Relaxed structures from a DFT study of CH3CHCHC adsorbed on Sc/Si-terminated ScSi(010) (axes c < a < b)

They can include metastable forms and reference structures, such as a clean host or a free molecule. Learned potentials proposed many of the starting structures, and made any amorphous part.

A slab (C4H5Sc32Si32), relaxed in rev-vdW-DF2 with the first 32 atoms held:
73
Lattice="10.8048 0 0 -0.896 10.7675 0 0 0 25" pbc="T T F"
Sc 0.619 0.673 6
Sc 6.022 0.673 6
Sc 3.096 3.365 6
Sc 8.499 3.365 6
Sc 0.171 6.057 6
Sc 5.574 6.057 6
Sc 2.648 8.749 6
Sc 8.051 8.749 6
Si 3.321 0.673 6.562
Si 8.723 0.673 6.562
Si 0.395 3.365 6.562
Si 5.798 3.365 6.562
Si 2.873 6.057 6.562
Si 8.275 6.057 6.562
Si -0.053 8.749 6.562
Si 5.35 8.749 6.562
Si 4.559 2.019 8.182
Si 9.961 2.019 8.182
Si 1.634 4.711 8.182
Si 7.036 4.711 8.182
Si 4.111 7.403 8.182
Si 9.514 7.403 8.182
Si 1.186 10.095 8.182
Si 6.588 10.095 8.182
Sc 1.858 2.019 8.744
Sc 7.26 2.019 8.744
Sc 4.335 4.711 8.744
Sc 9.738 4.711 8.744
Sc 1.41 7.403 8.744
Sc 6.812 7.403 8.744
Sc 3.887 10.095 8.744
Sc 9.289 10.095 8.744
Sc 4.568 2.025 10.928
Sc 9.974 2.014 10.934
Sc 7.054 4.705 10.925
Sc 9.499 7.393 10.939
Sc 1.172 10.097 10.949
Sc 1.646 4.712 10.955
Sc 4.104 7.408 10.957
Sc 6.575 10.079 10.953
Si 1.866 2.026 11.509
Si 7.269 2.003 11.483
Si 4.349 4.704 11.488
Si 9.755 4.705 11.507
Si 1.366 7.371 11.465
Si 6.806 7.4 11.506
Si 3.88 10.107 11.478
Si 9.269 10.087 11.505
Si 6.05 0.672 13.128
Si 5.622 6.01 13.087
Si 2.575 8.78 13.053
Si 0.608 0.679 13.153
Si 8.512 3.348 13.151
Si 3.111 3.39 13.164
Si 0.195 6.058 13.177
Si 7.998 8.736 13.181
Sc 8.713 0.665 13.591
Sc 5.818 3.345 13.566
Sc 0.4 3.371 13.593
Sc 8.295 6.031 13.576
Sc -0.097 8.751 13.584
Sc 3.344 0.658 13.651
Sc 2.977 6.126 13.653
Sc 5.126 8.636 13.784
C 3.14 9.682 14.732
H 2.64 7.063 15.521
C 3.727 7.396 15.566
C 3.704 8.852 15.701
H 4.439 5.516 16.416
C 4.481 6.6 16.617
H 5.55 6.876 16.624
H 4.09 9.3 16.633
H 4.091 6.76 17.64

A slab (C4H5Sc32Si32), relaxed in rev-vdW-DF2 with the first 32 atoms held:
73
Lattice="10.8048 0 0 -0.896 10.7675 0 0 0 25" pbc="T T F"
Sc 0.619 0.673 6
Sc 6.022 0.673 6
Sc 3.096 3.365 6
Sc 8.499 3.365 6
Sc 0.171 6.057 6
Sc 5.574 6.057 6
Sc 2.648 8.749 6
Sc 8.051 8.749 6
Si 3.321 0.673 6.562
Si 8.723 0.673 6.562
Si 0.395 3.365 6.562
Si 5.798 3.365 6.562
Si 2.873 6.057 6.562
Si 8.275 6.057 6.562
Si -0.053 8.749 6.562
Si 5.35 8.749 6.562
Si 4.559 2.019 8.182
Si 9.961 2.019 8.182
Si 1.634 4.711 8.182
Si 7.036 4.711 8.182
Si 4.111 7.403 8.182
Si 9.514 7.403 8.182
Si 1.186 10.095 8.182
Si 6.588 10.095 8.182
Sc 1.858 2.019 8.744
Sc 7.26 2.019 8.744
Sc 4.335 4.711 8.744
Sc 9.738 4.711 8.744
Sc 1.41 7.403 8.744
Sc 6.812 7.403 8.744
Sc 3.887 10.095 8.744
Sc 9.289 10.095 8.744
Sc 7.025 4.719 10.922
Sc 4.121 7.395 10.923
Sc 9.506 7.412 10.921
Sc 6.595 10.088 10.924
Sc 4.532 2.029 10.983
Sc 9.977 2.011 10.974
Sc 1.645 4.69 10.975
Sc 1.175 10.111 10.975
Si 1.853 2.017 11.473
Si 7.257 2.02 11.483
Si 4.339 4.716 11.476
Si 9.724 4.722 11.503
Si 1.409 7.399 11.479
Si 6.814 7.404 11.478
Si 3.897 10.084 11.501
Si 9.291 10.097 11.489
Si 6.072 0.665 13.147
Si 8.445 3.373 13.14
Si 0.153 6.105 13.131
Si 5.571 6.054 13.132
Si 2.662 8.69 13.145
Si 8.053 8.752 13.132
Si 0.698 0.725 13.308
Si 3.025 3.275 13.336
Sc 3.392 0.588 13.63
Sc 8.778 0.674 13.571
Sc 5.744 3.365 13.574
Sc 2.876 5.998 13.566
Sc 8.259 6.073 13.569
Sc 5.364 8.736 13.572
Sc -0.056 8.787 13.571
Sc 0.313 3.439 13.679
C 1.907 1.998 14.44
C 1.262 2.367 15.67
H 1.637 4.465 15.706
C 1.04 3.646 16.139
H 0.715 1.567 16.199
H 10.38 4.832 17.199
C 0.25 3.978 17.369
H 10.442 3.121 17.687
H 0.904 4.253 18.215

A slab (C4H5Sc32Si32), relaxed in rev-vdW-DF2 with the first 32 atoms held:
73
Lattice="10.8048 0 0 -0.896 10.7675 0 0 0 25" pbc="T T F"
Sc 0.619 0.673 6
Sc 6.022 0.673 6
Sc 3.096 3.365 6
Sc 8.499 3.365 6
Sc 0.171 6.057 6
Sc 5.574 6.057 6
Sc 2.648 8.749 6
Sc 8.051 8.749 6
Si 3.321 0.673 6.562
Si 8.723 0.673 6.562
Si 0.395 3.365 6.562
Si 5.798 3.365 6.562
Si 2.873 6.057 6.562
Si 8.275 6.057 6.562
Si -0.053 8.749 6.562
Si 5.35 8.749 6.562
Si 4.559 2.019 8.182
Si 9.961 2.019 8.182
Si 1.634 4.711 8.182
Si 7.036 4.711 8.182
Si 4.111 7.403 8.182
Si 9.514 7.403 8.182
Si 1.186 10.095 8.182
Si 6.588 10.095 8.182
Sc 1.858 2.019 8.744
Sc 7.26 2.019 8.744
Sc 4.335 4.711 8.744
Sc 9.738 4.711 8.744
Sc 1.41 7.403 8.744
Sc 6.812 7.403 8.744
Sc 3.887 10.095 8.744
Sc 9.289 10.095 8.744
Sc 4.576 2.012 10.923
Sc 7.026 4.701 10.937
Sc 1.19 10.104 10.927
Sc 6.597 10.088 10.934
Sc 9.973 2.02 10.952
Sc 1.632 4.716 10.964
Sc 4.099 7.388 10.951
Sc 9.504 7.406 10.955
Si 1.868 2.015 11.49
Si 7.277 2.012 11.503
Si 4.333 4.706 11.505
Si 9.701 4.679 11.465
Si 1.404 7.416 11.488
Si 6.795 7.395 11.504
Si 3.891 10.08 11.482
Si 9.294 10.105 11.509
Si 6.032 0.656 13.149
Si 3.146 3.313 13.088
Si 0.108 6.083 13.063
Si 2.672 8.752 13.128
Si 0.629 0.709 13.167
Si 8.524 3.367 13.165
Si 5.527 6.045 13.178
Si 8.036 8.755 13.156
Sc 3.336 0.656 13.563
Sc 8.723 0.677 13.588
Sc 5.819 3.341 13.572
Sc 8.234 6.059 13.579
Sc -0.041 8.741 13.649
Sc 5.337 8.74 13.589
Sc 0.514 3.464 13.693
Sc 2.676 5.95 13.775
C 0.64 6.983 14.754
H 10.288 4.089 15.613
C 1.581 4.782 15.585
C 1.294 6.237 15.717
H 0.704 2.774 15.898
C 0.474 3.856 16.082
H 2.516 4.488 16.103
H 1.645 6.755 16.627
H 0.284 3.923 17.166

A slab (C4H5Sc32Si32), relaxed in rev-vdW-DF2 with the first 32 atoms held:
73
Lattice="10.8048 0 0 -0.896 10.7675 0 0 0 25" pbc="T T F"
Sc 0.619 0.673 6
Sc 6.022 0.673 6
Sc 3.096 3.365 6
Sc 8.499 3.365 6
Sc 0.171 6.057 6
Sc 5.574 6.057 6
Sc 2.648 8.749 6
Sc 8.051 8.749 6
Si 3.321 0.673 6.562
Si 8.723 0.673 6.562
Si 0.395 3.365 6.562
Si 5.798 3.365 6.562
Si 2.873 6.057 6.562
Si 8.275 6.057 6.562
Si -0.053 8.749 6.562
Si 5.35 8.749 6.562
Si 4.559 2.019 8.182
Si 9.961 2.019 8.182
Si 1.634 4.711 8.182
Si 7.036 4.711 8.182
Si 4.111 7.403 8.182
Si 9.514 7.403 8.182
Si 1.186 10.095 8.182
Si 6.588 10.095 8.182
Sc 1.858 2.019 8.744
Sc 7.26 2.019 8.744
Sc 4.335 4.711 8.744
Sc 9.738 4.711 8.744
Sc 1.41 7.403 8.744
Sc 6.812 7.403 8.744
Sc 3.887 10.095 8.744
Sc 9.289 10.095 8.744
Sc 4.544 2.035 10.908
Sc 10.013 2.031 10.942
Sc 4.104 7.351 10.943
Sc 1.139 10.094 10.946
Sc 6.609 10.073 10.904
Sc 1.649 4.695 10.959
Sc 7.034 4.762 10.95
Sc 9.492 7.419 10.955
Si 7.327 2.095 11.406
Si 3.821 10.024 11.411
Si 1.873 2.001 11.549
Si 9.741 4.723 11.494
Si 1.398 7.397 11.493
Si 9.273 10.114 11.543
Si 4.356 4.699 11.552
Si 6.786 7.417 11.555
Si 6.034 0.677 12.695
Si 2.633 8.736 13.142
Si 0.619 0.673 13.217
Si 3.114 3.347 13.197
Si 8.504 3.376 13.155
Si 0.169 6.057 13.173
Si 5.571 6.06 13.225
Si 8.03 8.766 13.192
Sc 8.565 0.689 13.615
Sc 0.39 3.366 13.601
Sc 2.868 6.059 13.601
Sc 8.278 6.057 13.604
Sc -0.056 8.748 13.598
Sc 3.526 0.662 13.656
Sc 5.818 3.156 13.661
Sc 5.314 8.952 13.714
C 5.808 0.76 14.53
C 6.623 0.006 15.445
H 7.686 0.327 15.685
H 4.305 9.395 16.23
C 5.375 9.634 16.166
H 7.352 9.136 16.875
H 6.15 7.854 17.126
C 6.298 8.945 17.131
H 6.137 9.285 18.171

A slab (C4H5Sc32Si32), relaxed in rev-vdW-DF2 with the first 32 atoms held:
73
Lattice="10.8048 0 0 -0.896 10.7675 0 0 0 25" pbc="T T F"
Sc 0.619 0.673 6
Sc 6.022 0.673 6
Sc 3.096 3.365 6
Sc 8.499 3.365 6
Sc 0.171 6.057 6
Sc 5.574 6.057 6
Sc 2.648 8.749 6
Sc 8.051 8.749 6
Si 3.321 0.673 6.562
Si 8.723 0.673 6.562
Si 0.395 3.365 6.562
Si 5.798 3.365 6.562
Si 2.873 6.057 6.562
Si 8.275 6.057 6.562
Si -0.053 8.749 6.562
Si 5.35 8.749 6.562
Si 4.559 2.019 8.182
Si 9.961 2.019 8.182
Si 1.634 4.711 8.182
Si 7.036 4.711 8.182
Si 4.111 7.403 8.182
Si 9.514 7.403 8.182
Si 1.186 10.095 8.182
Si 6.588 10.095 8.182
Sc 1.858 2.019 8.744
Sc 7.26 2.019 8.744
Sc 4.335 4.711 8.744
Sc 9.738 4.711 8.744
Sc 1.41 7.403 8.744
Sc 6.812 7.403 8.744
Sc 3.887 10.095 8.744
Sc 9.289 10.095 8.744
Sc 4.53 2.023 10.947
Sc 9.984 2.002 10.928
Sc 1.663 4.721 10.942
Sc 7.027 4.712 10.912
Sc 4.117 7.4 10.943
Sc 9.511 7.434 10.941
Sc 1.173 10.11 10.945
Sc 6.582 10.055 10.932
Si 7.213 1.969 11.446
Si 1.856 2.034 11.532
Si 4.341 4.7 11.524
Si 9.766 4.761 11.466
Si 1.407 7.414 11.489
Si 6.821 7.395 11.512
Si 3.877 10.099 11.492
Si 9.278 10.098 11.515
Si 8.525 3.31 12.839
Si 5.563 6.067 13.136
Si 0.615 0.677 13.172
Si 6.004 0.671 13.155
Si 3.117 3.369 13.205
Si 0.175 6.085 13.158
Si 8.049 8.728 13.194
Si 2.641 8.757 13.163
Sc 3.319 0.674 13.596
Sc 8.697 0.693 13.572
Sc 8.238 5.898 13.63
Sc 2.868 6.07 13.582
Sc -0.059 8.757 13.592
Sc 5.343 8.752 13.581
Sc 0.346 3.406 13.678
Sc 5.99 3.422 13.69
C 8.034 3.751 14.615
C 9.076 3.961 15.572
H 10.174 2.122 15.676
C 10.191 3.197 15.927
H 9.017 4.913 16.152
H 1.393 3.325 16.774
C 0.352 3.6 17.014
H 0.331 4.69 17.168
H 0.114 3.12 17.981
